Relaxed point defects in Si2LiAlP4 (I-4)

Each is one defect in a periodic cell, named by the atoms that it adds and removes. Nearby atoms may have rearranged, and its site needn't be the most stable one. Unless it was free, the lattice is the bulk crystal's, which may come from another functional.

Li in place of one P atom (Al6Li7P23Si12, charge +1, atomic moments summing to 0.5 μB), loosely relaxed in r2SCAN+rVV10:
48
Lattice="2.7067 -8.12 -5.1934 2.7067 8.12 -5.1934 8.12 -2.7067 5.1934" pbc="T T T"
Si 5.311 -2.721 -7.778
Al 8.116 -0.162 -7.79
Si 5.352 2.751 -7.744
P 6.694 -1.495 -6.456
P 4.027 1.456 -6.456
P 3.97 -4.009 -6.425
Li 6.311 -4.55 -6.201
Li 10.749 -0.035 -5.264
Li 5.347 -0.025 -5.189
Si 8.054 2.696 -5.174
Si 2.953 -8.092 -5.071
Si 8.092 -2.71 -5.138
Li 5.34 5.366 -5.089
Li 4.783 -5.888 -4.632
P 6.789 -4.098 -3.878
P 12.345 -3.997 -3.901
P 3.911 -1.385 -3.903
P 9.343 -1.371 -3.868
P 6.862 1.272 -3.909
P 3.889 3.984 -3.803
Si 8.087 -5.452 -2.594
Al 5.348 -2.707 -2.556
Al 10.825 -2.723 -2.578
Si 2.661 -0.071 -2.569
Al 5.438 2.584 -2.596
Al 10.776 2.657 -2.566
Si 8.104 -0.032 -2.542
Si 8.148 5.343 -2.493
P 6.629 -6.676 -1.365
P 9.437 -4.188 -1.292
P 1.35 -1.344 -1.284
P 6.721 -1.269 -1.262
P 9.523 -9.654 -1.17
P 4.001 -4.14 -1.225
P 3.973 1.2 -1.196
P 9.431 1.227 -1.222
P 6.703 4.12 -1.232
Si 10.744 -5.434 0.036
Li 8.07 -2.75 0.018
Si 5.385 -0.038 0.039
Si 10.775 -0.045 0.044
Li 8.114 2.722 0.078
P 9.495 -6.804 1.271
P 6.623 -4.117 1.316
P 4.198 -1.442 1.325
P 9.538 -1.411 1.32
P 6.628 1.317 1.315
Al 8.055 -0.08 2.626

Li in place of one P atom (Al6Li7P23Si12, charge -1, atomic moments summing to 0.4 μB), relaxed in r2SCAN+rVV10:
48
Lattice="2.7067 -8.12 -5.1934 2.7067 8.12 -5.1934 8.12 -2.7067 5.1934" pbc="T T T"
Si 5.407 -2.765 -7.692
P 6.778 -1.472 -6.469
P 4.084 1.544 -6.486
P 4.006 -4.048 -6.388
Si 8.138 -2.701 -5.191
Li 5.414 0.031 -5.236
Si 2.704 2.713 -5.185
Li 5.398 5.414 -5.109
Si 3.38 -8.134 -4.799
Li 5.224 -5.702 -4.811
P 3.973 -1.347 -3.954
P 6.854 -4.072 -3.939
P 9.393 -1.343 -3.909
P 6.87 1.362 -3.902
P 12.513 -3.957 -3.839
P 3.929 4.039 -3.847
Al 5.239 -8.245 -2.882
Si 2.778 -5.364 -2.623
Si 8.092 -5.431 -2.629
Al 5.406 -2.703 -2.601
Al 10.918 -2.667 -2.609
Si 2.718 -0.047 -2.594
Si 8.144 0.022 -2.6
Al 5.403 2.692 -2.553
Al 10.775 2.766 -2.574
P 6.59 -6.691 -1.471
P 9.495 -4.16 -1.355
P 9.585 -9.737 -1.283
P 1.419 -1.315 -1.308
P 6.777 -1.232 -1.317
P 9.461 1.278 -1.252
P 6.782 4.172 -1.281
P 4.035 -4.065 -1.226
P 4.01 1.245 -1.229
Li 8.065 -8.131 -0.187
Si 5.377 -5.401 -0.052
Si 10.768 -5.398 0.009
Li 8.129 -2.72 -0.027
Si 5.427 -0.004 -0.019
Li 8.219 2.83 0.084
Li 10.744 -8.38 0.155
P 9.484 -6.695 1.304
P 6.636 -4.071 1.257
P 4.234 -1.378 1.266
P 9.596 -1.371 1.281
P 6.679 1.373 1.255
Si 5.449 -2.695 2.602
Al 8.061 -0.075 2.554

Li in place of one P atom (Al6Li7P23Si12, charge -3, atomic moments summing to 0.3 μB), loosely relaxed in r2SCAN+rVV10:
48
Lattice="2.7067 -8.12 -5.1934 2.7067 8.12 -5.1934 8.12 -2.7067 5.1934" pbc="T T T"
Al 7.798 0.05 -7.932
Si 5.417 -2.712 -7.695
Si 5.821 2.168 -7.66
P 3.968 -4.014 -6.444
P 6.796 -1.511 -6.405
P 4.038 1.475 -6.41
Si 8.14 -2.754 -5.163
Li 5.432 0.004 -5.201
Li 5.207 -5.697 -5.011
Si 3.524 -7.983 -4.736
P 3.95 -1.375 -3.959
P 6.835 -4.118 -3.927
P 9.377 -1.359 -3.885
P 6.897 1.371 -3.898
P 3.935 4.083 -3.864
P 12.613 -3.823 -3.825
Si 8.094 -5.452 -2.623
Al 5.355 -2.756 -2.608
Al 10.918 -2.667 -2.607
Si 2.698 -0.048 -2.617
Si 8.125 0.016 -2.58
Al 5.423 2.72 -2.589
P 9.507 -9.684 -1.36
P 6.664 -6.706 -1.404
P 9.498 -4.153 -1.393
P 4.049 -4.225 -1.26
P 1.379 -1.245 -1.307
P 6.727 -1.249 -1.313
P 4.033 1.258 -1.305
P 9.462 1.302 -1.256
P 6.804 4.184 -1.297
Li 8.071 -8.126 -0.134
Si 5.455 -5.4 -0.017
Si 10.711 -5.414 0.006
Li 2.7 -2.72 -0.041
Li 8.131 -2.719 -0.044
Si 5.368 -0.006 -0.019
Si 10.819 0.034 0.01
Li 8.285 2.914 0.104
Li 10.662 -8.41 0.231
P 6.666 1.4 1.195
P 9.508 -6.711 1.303
P 6.637 -4.029 1.289
P 4.096 -1.309 1.263
P 9.583 -1.338 1.272
Si 5.384 -2.596 2.541
Al 8.009 -0.057 2.536
Al 8.115 -5.351 2.576

Li in place of one Si atom (Al6Li7P24Si11, charge -3), relaxed in r2SCAN+rVV10:
48
Lattice="2.7067 -8.12 -5.1934 2.7067 8.12 -5.1934 8.12 -2.7067 5.1934" pbc="T T T"
Si 5.377 -2.722 -7.785
P 6.768 -1.463 -6.505
P 4.011 -3.905 -6.432
P 3.96 1.418 -6.438
Li 5.388 -5.438 -5.206
Si 8.101 -2.695 -5.205
Li 5.387 0.022 -5.217
Li 5.454 5.373 -5.136
P 6.912 1.391 -3.958
P 4.01 -6.85 -3.947
P 6.861 -4.05 -3.924
P 12.29 -4.061 -3.912
P 3.944 -1.344 -3.901
P 9.357 -1.324 -3.947
P 3.883 4.017 -3.912
Al 5.402 -8.109 -2.664
Al 5.414 2.698 -2.651
Li 2.71 -5.417 -2.597
Si 8.094 -5.409 -2.597
Al 10.831 -2.653 -2.591
Si 2.699 -0.026 -2.573
Si 8.134 0.045 -2.62
Al 5.387 -2.721 -2.549
P 9.456 -4.116 -1.36
P 6.743 -6.655 -1.313
P 1.386 -1.328 -1.29
P 6.79 -1.218 -1.317
P 4.094 1.247 -1.3
P 9.48 1.255 -1.285
P 6.744 4.168 -1.3
P 9.495 -9.642 -1.207
P 4.135 -4.105 -1.237
Li 8.122 -8.085 -0.042
Si 10.721 -5.364 0.019
Si 5.45 -5.315 -0.034
Li 8.112 -2.7 0.008
Si 0.113 -0.052 0.029
Si 10.77 -0.1 -0.015
Si 5.43 -0.01 -0.002
Li 8.109 2.706 -0.004
P 9.543 -6.723 1.201
P 4.221 -1.362 1.329
P 6.659 1.343 1.311
P 6.709 -4.081 1.352
P 9.519 -1.345 1.379
Al 8.195 -5.47 2.544
Si 5.463 -2.726 2.618
Al 8.085 -0.003 2.695

Li in place of one Si atom (Al6Li7P24Si11, charge -2, atomic moments summing to 0.5 μB), relaxed in r2SCAN+rVV10:
48
Lattice="2.7067 -8.12 -5.1934 2.7067 8.12 -5.1934 8.12 -2.7067 5.1934" pbc="T T T"
Si 5.383 -2.718 -7.784
P 6.761 -1.461 -6.491
P 3.941 1.451 -6.458
P 4.011 -3.905 -6.441
Li 5.39 -5.418 -5.222
Si 8.103 -2.699 -5.205
Li 5.387 0.046 -5.233
Li 5.468 5.318 -5.161
P 4.041 -6.854 -3.962
P 6.858 -4.051 -3.933
P 12.296 -4.057 -3.905
P 3.945 -1.335 -3.905
P 9.343 -1.326 -3.936
P 6.902 1.397 -3.947
P 3.886 4.017 -3.905
Al 5.409 -8.134 -2.639
Li 2.688 -5.42 -2.623
Si 8.101 -5.398 -2.603
Al 5.423 -2.696 -2.565
Al 10.829 -2.654 -2.597
Si 2.699 -0.024 -2.569
Si 8.128 0.051 -2.611
Al 5.408 2.701 -2.63
Si 8.17 5.393 -2.56
P 9.447 -4.102 -1.358
P 6.75 -6.637 -1.3
P 4.182 -4.147 -1.3
P 1.41 -1.345 -1.276
P 6.793 -1.21 -1.305
P 4.087 1.242 -1.291
P 9.47 1.257 -1.27
P 6.749 4.165 -1.291
P 9.517 -9.65 -1.21
Li 8.111 -8.157 -0.05
Si 5.46 -5.32 0.006
Si 10.744 -5.34 -0.009
Li 8.11 -2.692 0.008
Si 0.118 -0.067 0.029
Si 10.759 -0.09 0.007
Si 5.42 -0.014 0.005
Li 8.1 2.708 0.016
P 9.479 -6.686 1.145
P 4.216 -1.39 1.32
P 6.649 1.337 1.319
P 6.714 -4.063 1.358
P 9.517 -1.354 1.381
Al 8.165 -5.452 2.579
Al 8.087 -0.005 2.686

Al in place of one P atom (Al7Li6P23Si12, charge -2), relaxed in r2SCAN+rVV10:
48
Lattice="2.7067 -8.12 -5.1934 2.7067 8.12 -5.1934 8.12 -2.7067 5.1934" pbc="T T T"
Si 5.366 -2.674 -7.782
P 4.06 -3.988 -6.456
P 6.789 -1.472 -6.47
P 4.02 1.523 -6.446
Li 5.718 -5.213 -5.431
Si 2.699 -2.748 -5.17
Si 8.121 -2.715 -5.181
Li 5.4 0.009 -5.239
Li 5.343 5.434 -5.149
Al 4.127 -6.55 -4.059
P 6.928 -4.052 -3.857
P 12.296 -4.012 -3.938
P 3.965 -1.383 -3.917
P 9.383 -1.339 -3.909
P 6.88 1.344 -3.924
P 3.885 4.05 -3.88
Al 5.425 -8.108 -2.638
Si 2.706 -5.371 -2.577
Si 8.13 -5.446 -2.552
Al 5.395 -2.749 -2.575
Al 10.866 -2.683 -2.601
Si 2.689 -0.061 -2.597
Si 8.117 -0.002 -2.603
Al 5.389 2.686 -2.631
Al 10.792 2.71 -2.618
Si 8.091 5.384 -2.631
P 9.426 -9.637 -1.321
P 9.525 -4.181 -1.295
P 1.307 -1.287 -1.322
P 6.776 -1.269 -1.287
P 4.096 1.179 -1.337
P 9.43 1.266 -1.272
P 6.732 4.144 -1.31
P 6.798 -6.684 -1.228
P 4.041 -4.116 -1.199
Li 8.181 -8.136 0.016
Si 5.416 -5.421 -0.02
Li 8.131 -2.749 -0.01
Si 5.407 -0.045 0.008
Si 10.764 -0.005 0.017
Si 0.035 0.057 -0.04
Li 8.088 2.731 0.033
P 9.545 -6.731 1.325
P 6.637 -4.079 1.275
P 4.16 -1.386 1.29
P 9.552 -1.38 1.314
P 6.648 1.322 1.301
Al 8.088 -0.043 2.644

Al in place of one Li atom (Al7Li5P24Si12, charge +2), loosely relaxed in r2SCAN+rVV10:
48
Lattice="2.7067 -8.12 -5.1934 2.7067 8.12 -5.1934 8.12 -2.7067 5.1934" pbc="T T T"
Si 5.363 -2.712 -7.821
P 4.068 -3.971 -6.493
P 6.758 -1.435 -6.486
P 4.064 1.451 -6.489
Li 5.416 -5.406 -5.193
Si 8.114 -2.71 -5.155
Al 5.408 0.003 -5.185
P 3.962 -6.776 -3.924
P 6.872 -4.069 -3.897
P 12.282 -4.055 -3.942
P 3.963 -1.357 -3.901
P 9.365 -1.335 -3.911
P 6.859 1.352 -3.889
P 3.947 4.077 -3.914
Al 5.452 -8.09 -2.637
Si 2.76 -5.403 -2.629
Si 8.131 -5.421 -2.592
Al 5.45 -2.734 -2.563
Al 10.8 -2.745 -2.636
Si 2.697 0.038 -2.568
Si 8.129 -0.049 -2.553
Al 5.366 2.746 -2.561
Si 8.112 5.427 -2.587
P 9.475 -9.575 -1.286
P 6.773 -6.667 -1.281
P 4.05 -4.16 -1.274
P 9.472 -4.16 -1.277
P 1.364 -1.255 -1.295
P 6.761 -1.261 -1.254
P 9.501 1.234 -1.299
P 4.064 1.256 -1.272
P 6.736 4.199 -1.285
Si 10.832 -5.434 -0.051
Li 8.141 -8.107 0.002
Si 5.418 -5.41 -0.034
Li 2.701 -2.7 -0.003
Li 8.094 -2.748 0.031
Si 5.409 0.004 0.009
Si 10.804 -0.001 0.034
Li 8.106 2.701 -0.037
P 9.61 -6.751 1.29
P 6.614 -4.096 1.318
P 4.166 -1.365 1.276
P 9.571 -1.37 1.283
P 6.658 1.359 1.28
Al 8.131 -5.412 2.586
Al 8.102 -0.005 2.583
Si 8.126 -2.703 5.166

Si in place of one Li atom (Al6Li5P24Si13, charge +3), loosely relaxed in r2SCAN+rVV10:
48
Lattice="2.7067 -8.12 -5.1934 2.7067 8.12 -5.1934 8.12 -2.7067 5.1934" pbc="T T T"
Si 5.333 -2.699 -7.828
P 4.076 -3.98 -6.504
P 4.102 1.415 -6.456
P 6.72 -1.384 -6.444
Li 5.421 -5.397 -5.194
Si 5.403 0.007 -5.18
Si 8.109 -2.699 -5.123
Si 2.681 2.693 -5.128
P 12.278 -4.053 -3.967
P 3.973 -6.777 -3.937
P 6.871 -4.071 -3.892
P 4.009 -1.327 -3.934
P 9.382 -1.327 -3.905
P 6.815 1.319 -3.922
P 3.942 4.097 -3.916
Al 5.461 -8.067 -2.639
Si 2.798 -5.405 -2.636
Si 8.137 -5.423 -2.594
Al 10.8 -2.771 -2.64
Al 5.479 -2.734 -2.552
Si 2.702 0.063 -2.572
Al 5.329 2.754 -2.559
Si 8.096 5.436 -2.579
Si 8.127 -0.081 -2.542
P 9.474 -9.575 -1.289
P 6.784 -6.671 -1.276
P 9.468 -4.159 -1.271
P 4.049 -4.147 -1.276
P 1.381 -1.259 -1.312
P 9.532 1.204 -1.317
P 4.062 1.259 -1.265
P 6.693 4.224 -1.297
P 6.762 -1.269 -1.228
Si 5.409 -5.417 -0.062
Si 10.851 -5.434 -0.081
Li 8.104 2.699 -0.081
Li 8.169 -8.089 0.013
Li 2.699 -2.696 -0.005
Si 5.403 0.009 0.02
Li 8.061 -2.794 0.065
P 9.648 -6.73 1.302
P 4.154 -1.364 1.279
P 9.555 -1.383 1.281
P 6.664 1.368 1.271
P 6.56 -4.145 1.357
Al 8.144 -5.416 2.585
Al 8.091 -0.005 2.576
Si 8.137 -2.701 5.148

Si in place of one Li atom (Al6Li5P24Si13, charge +2, atomic moments summing to 0.3 μB), loosely relaxed in r2SCAN+rVV10:
48
Lattice="2.7067 -8.12 -5.1934 2.7067 8.12 -5.1934 8.12 -2.7067 5.1934" pbc="T T T"
Si 5.371 -2.695 -7.788
P 4.074 -3.978 -6.49
P 6.8 -1.459 -6.4
P 4.043 1.491 -6.4
Si 5.399 0.005 -5.276
Li 5.414 -5.403 -5.169
Si 8.187 -2.763 -5.142
P 4.025 -1.295 -3.954
P 6.786 1.299 -3.957
P 3.958 -6.786 -3.91
P 6.897 -4.078 -3.892
P 12.297 -4.038 -3.902
P 9.395 -1.348 -3.889
P 3.939 4.109 -3.899
Al 5.446 -8.101 -2.622
Si 2.766 -5.411 -2.614
Si 8.132 -5.433 -2.585
Al 5.486 -2.719 -2.589
Al 10.819 -2.739 -2.597
Si 8.105 -0.059 -2.58
Si 2.706 0.073 -2.598
Al 5.341 2.73 -2.587
Si 8.102 5.403 -2.594
P 9.465 -9.592 -1.288
P 6.774 -6.685 -1.276
P 9.474 -4.165 -1.27
P 4.059 -4.142 -1.301
P 1.369 -1.251 -1.333
P 4.053 1.264 -1.267
P 9.445 1.279 -1.331
P 6.769 4.133 -1.299
P 6.76 -1.258 -1.249
Si 5.396 -5.426 -0.072
Si 10.855 -5.426 -0.065
Li 8.163 -8.101 0.019
Li 8.084 -2.76 0.041
Li 2.692 -2.698 -0.024
Si 5.391 0 0.012
Si 10.753 0.072 0.039
Li 8.116 2.703 0.019
P 9.642 -6.733 1.305
P 6.579 -4.126 1.297
P 4.147 -1.375 1.283
P 9.559 -1.343 1.275
P 6.647 1.346 1.288
Al 8.12 -5.408 2.564
Al 8.088 -0.009 2.589
Si 8.132 -2.71 5.161

Si in place of one Al atom (Al11Li12P48Si25, charge +1), relaxed in r2SCAN+rVV10:
96
Lattice="-8.12 -8.12 -5.1934 8.12 -8.12 -5.1934 5.4133 -5.4133 10.3868" pbc="T T T"
P 1.258 -14.899 -9.109
Si 0.004 -13.545 -7.809
P -1.35 -14.804 -6.5
P 1.341 -12.276 -6.501
Si 2.681 -13.506 -5.207
Li 0.006 -10.831 -5.191
Li 5.409 -10.824 -5.195
Si -8.12 -8.118 -5.193
Si -2.695 -8.125 -5.185
P 3.923 -17.559 -3.912
P 1.396 -14.839 -3.883
P -1.399 -12.235 -3.879
P 3.95 -12.196 -3.919
P -3.92 -9.51 -3.911
P 1.455 -9.471 -3.911
P 6.873 -9.473 -3.912
P -1.468 -6.769 -3.891
P 3.945 -6.767 -3.907
Si 2.685 -16.225 -2.566
Si 0.002 -13.536 -2.602
Al 5.427 -13.542 -2.604
Si 2.692 -10.852 -2.631
Si -2.68 -10.837 -2.563
Si 8.116 -10.821 -2.597
Al -5.4 -8.141 -2.608
Al 0.012 -8.105 -2.59
Al 5.388 -8.146 -2.607
Si -2.718 -5.411 -2.584
Si 2.721 -5.395 -2.596
P 1.344 -17.485 -1.281
P 4.06 -14.986 -1.286
P -1.3 -14.931 -1.32
P -4.054 -12.072 -1.273
P 1.299 -12.138 -1.316
P 6.768 -12.075 -1.289
P -1.337 -9.583 -1.276
P 4.025 -9.617 -1.284
P 9.483 -9.583 -1.29
P -4.083 -6.664 -1.27
P 1.364 -6.638 -1.286
P -1.36 -4.167 -1.28
P 4.094 -4.16 -1.274
Si 0.036 -16.212 0.01
Si 5.419 -16.243 -0.007
Li -2.704 -13.532 0.005
Li 2.712 -13.535 0.003
Li 8.13 -13.54 -0.016
Si -0.024 -10.849 0.015
Si 5.41 -10.839 -0.004
Si 10.82 -10.824 0.008
Li -2.708 -8.116 -0.001
Li 2.702 -8.122 -0.006
Li 8.119 -8.127 -0.01
Si 0.003 -5.403 0.001
Si 5.436 -5.447 -0.012
Li 2.713 -2.717 0.001
P 4.17 -17.595 1.274
P 1.26 -14.868 1.302
P 6.658 -14.883 1.267
P -1.265 -12.181 1.304
P 4.167 -12.174 1.294
P 9.581 -12.183 1.285
P 1.258 -9.502 1.272
P 6.661 -9.478 1.273
P -1.233 -6.771 1.275
P 4.17 -6.76 1.278
P 1.246 -4.056 1.29
Al 2.728 -16.236 2.597
Al 8.12 -16.23 2.578
Si 0.002 -13.522 2.618
Si 5.421 -13.541 2.594
Si 10.831 -13.53 2.599
Al -2.731 -10.807 2.606
Al 2.731 -10.817 2.617
Al 8.113 -10.837 2.594
Si 0.008 -8.132 2.585
Si 5.428 -8.103 2.563
Al 2.703 -5.406 2.598
P -1.348 -14.78 3.918
P 4.071 -14.779 3.917
P 9.47 -14.78 3.903
P 1.368 -12.283 3.923
P 6.76 -12.288 3.91
P 12.177 -12.287 3.91
P -1.35 -9.367 3.9
P 4.106 -9.339 3.92
P 1.366 -6.89 3.894
Si 8.121 -13.531 5.188
Li 0.001 -10.824 5.193
Li 5.421 -10.828 5.215
Li 10.823 -10.831 5.195
Si 2.717 -8.119 5.198
P 1.464 -9.473 6.476
P 6.886 -9.441 6.471
P 3.958 -6.769 6.481
Al 5.411 -8.118 7.803

Li in place of one Al atom (Al11Li13P48Si24, charge -2), relaxed in r2SCAN+rVV10:
96
Lattice="-8.12 -8.12 -5.1934 8.12 -8.12 -5.1934 5.4133 -5.4133 10.3868" pbc="T T T"
P 1.228 -14.872 -9.091
Si -0.004 -13.513 -7.763
P -1.363 -14.74 -6.449
P 1.375 -12.304 -6.448
Li -0.007 -16.218 -5.16
Li -0.007 -10.842 -5.169
Li 5.414 -10.831 -5.185
Si -8.114 -8.122 -5.193
Si -2.725 -8.119 -5.194
Si 2.703 -8.116 -5.184
Si 2.717 -13.571 -5.143
Si -2.719 -13.478 -5.149
P 3.987 -17.628 -3.906
P 1.496 -14.915 -3.91
P 3.948 -12.162 -3.887
P -1.497 -12.146 -3.907
P 1.477 -9.473 -3.901
P 6.879 -9.464 -3.903
P -4.002 -9.433 -3.906
P -1.457 -6.772 -3.925
P 3.952 -6.764 -3.905
Si 2.716 -16.241 -2.651
Si -2.722 -10.819 -2.657
Li 0 -13.531 -2.599
Al 5.396 -13.521 -2.587
Si 8.131 -10.822 -2.591
Al -5.426 -8.084 -2.577
Al -0.013 -8.14 -2.606
Al 5.44 -8.087 -2.582
Si -2.697 -5.415 -2.612
Si 2.685 -5.423 -2.594
Si 2.71 -10.808 -2.537
P 1.364 -17.479 -1.296
P 4.058 -15.008 -1.294
P 6.77 -12.068 -1.285
P -4.068 -12.047 -1.303
P 1.387 -12.036 -1.284
P -1.37 -9.587 -1.306
P 9.467 -9.568 -1.27
P 4.098 -9.54 -1.283
P 1.339 -6.681 -1.28
P -4.042 -6.636 -1.288
P -1.35 -4.165 -1.298
P 4.036 -4.181 -1.296
Si 0.042 -10.816 -0.051
Li 2.706 -18.94 -0.005
Si 5.406 -16.237 0
Li -2.695 -13.527 -0.037
Li 2.681 -13.535 -0.023
Li 8.107 -13.531 0.017
Si -5.409 -10.827 0.003
Si 5.418 -10.816 0.002
Li -2.702 -8.124 -0.008
Li 2.713 -8.119 0.02
Si -0.003 -5.413 -0.005
Li 2.697 -2.703 -0.008
P -1.221 -12.168 1.25
P 4.163 -17.585 1.296
P 1.222 -14.915 1.261
P 6.649 -14.896 1.3
P 4.157 -12.182 1.269
P 9.58 -12.179 1.288
P 1.214 -9.451 1.291
P 6.642 -9.476 1.303
P 4.175 -6.772 1.303
P -1.256 -6.75 1.291
P 1.244 -4.068 1.288
Al 2.68 -16.24 2.6
Al 8.109 -16.249 2.618
Si -0.004 -13.541 2.56
Si 5.401 -13.523 2.599
Si 10.825 -13.54 2.594
Al -2.679 -10.854 2.585
Al 2.668 -10.833 2.569
Al 8.127 -10.811 2.595
Si -0.009 -8.102 2.609
Al 2.719 -5.417 2.599
Si 5.41 -8.128 2.653
P -1.358 -14.776 3.889
P 4.053 -14.779 3.914
P 9.471 -14.777 3.915
P 1.339 -12.303 3.887
P 6.774 -12.285 3.901
P 12.186 -12.295 3.906
P -1.354 -9.367 3.914
P 4.009 -9.395 3.897
P 1.347 -6.858 3.919
P 6.735 -6.905 3.909
Li 0.004 -10.834 5.194
Li 5.403 -10.825 5.173
Si 2.697 -8.122 5.19
Si 8.068 -8.13 5.152
P 1.455 -9.464 6.486
P 6.868 -9.494 6.473
P 3.954 -6.76 6.463
Al 5.417 -8.125 7.767

Al in place of one Si atom (Al13Li12P48Si23, charge -1), relaxed in r2SCAN+rVV10:
96
Lattice="-8.12 -8.12 -5.1934 8.12 -8.12 -5.1934 5.4133 -5.4133 10.3868" pbc="T T T"
P 1.299 -14.946 -9.142
Al -0.002 -13.536 -7.789
P 1.404 -12.237 -6.436
Si 2.706 -18.937 -5.186
Si 2.73 -13.491 -5.196
Li 0.003 -10.829 -5.17
Li 5.418 -10.82 -5.199
Si -8.082 -8.146 -5.185
Si -2.705 -8.127 -5.196
Si 2.709 -8.119 -5.186
P 3.955 -17.593 -3.9
P 1.475 -14.866 -3.926
P -1.476 -12.209 -3.919
P 3.976 -12.168 -3.89
P -3.936 -9.486 -3.904
P 1.462 -9.464 -3.891
P 6.872 -9.476 -3.901
P -1.468 -6.775 -3.902
P 3.957 -6.773 -3.906
Si 2.71 -16.217 -2.607
Al -0.005 -13.544 -2.614
Al 5.427 -13.513 -2.594
Si -2.699 -10.847 -2.604
Si 2.705 -10.834 -2.589
Si 8.123 -10.813 -2.588
Al -5.405 -8.125 -2.616
Al 0 -8.119 -2.587
Al 5.407 -8.127 -2.566
Si -2.713 -5.418 -2.592
Si 2.714 -5.414 -2.596
P 1.352 -17.473 -1.303
P 4.07 -14.966 -1.312
P -4.061 -12.069 -1.273
P 1.342 -12.085 -1.289
P 6.784 -12.066 -1.271
P -1.354 -9.593 -1.286
P 4.047 -9.596 -1.277
P 9.481 -9.573 -1.279
P -4.056 -6.659 -1.28
P 1.353 -6.655 -1.28
P -1.35 -4.167 -1.293
P 4.053 -4.167 -1.285
P 6.71 -6.714 -1.238
Li 2.701 -18.94 -0.017
Si 5.373 -16.217 0.01
Li 2.705 -13.536 -0.002
Li 8.122 -13.53 0.024
Si 0.001 -10.831 0.003
Si 5.412 -10.831 0.003
Li -2.704 -8.122 0.001
Li 2.701 -8.124 0.008
Li 8.113 -8.125 0.018
Si 5.386 -5.453 -0.004
Si 0.006 -5.403 0.003
Li 2.706 -2.708 0.003
P 4.114 -17.54 1.244
P 1.228 -14.88 1.277
P 6.655 -14.885 1.29
P -1.255 -12.168 1.293
P 4.169 -12.184 1.287
P 9.593 -12.174 1.298
P 1.236 -9.475 1.295
P 6.647 -9.485 1.298
P -1.242 -6.756 1.283
P 4.135 -6.762 1.319
P 1.246 -4.058 1.299
Al 2.697 -16.236 2.573
Al 8.12 -16.235 2.624
Si -0.011 -13.538 2.592
Si 5.414 -13.542 2.602
Si 10.845 -13.522 2.612
Al -2.709 -10.819 2.618
Al 2.706 -10.836 2.594
Al 8.115 -10.824 2.601
Si -0.015 -8.118 2.607
Si 5.399 -8.123 2.603
Al 2.692 -5.413 2.625
P -1.359 -14.809 3.879
P 4.056 -14.787 3.908
P 9.483 -14.762 3.906
P 1.357 -12.298 3.896
P 6.769 -12.293 3.909
P 12.206 -12.3 3.924
P 4.048 -9.371 3.917
P -1.373 -9.345 3.923
P 1.338 -6.878 3.924
P 6.761 -6.876 3.904
Li 0.001 -10.832 5.178
Li 5.405 -10.841 5.191
Si 2.696 -8.125 5.203
Si 8.117 -8.123 5.186
Li 5.415 -5.415 5.2
P 1.454 -9.473 6.486
P 6.879 -9.491 6.461
P 3.946 -6.77 6.477
Al 5.416 -8.135 7.765
